Relaxed crystal structures

SeOCl2 (Pnma), relaxed in r2SCAN+D4:
{"group": "Pnma", "cell": {"a": 7.426, "b": 9.024, "c": 5.711}, "sites": [["Se", "4c", 0.0359, 0.25, 1.0053], ["O", "4c", 0.1833, 0.25, 0.8011], ["Cl", "8d", 0.1252, 0.0691, 0.2475]]}

SeCl2 (P41212), relaxed in r2SCAN+D4:
{"group": "P4_12_12", "cell": {"a": 5.181, "c": 13.392}, "sites": [["Se", "4a", 0.2867, 0.2867, 0], ["Cl", "8b", 0.4991, 0.6764, 0.1353]]}

CCl4 (I-43m), relaxed in r2SCAN+D4:
{"group": "I-43m", "cell": {"a": 6.529}, "sites": [["C", "2a", 0, 0, 0], ["Cl", "8c", 0.1567, 0.1567, 0.1567]]}
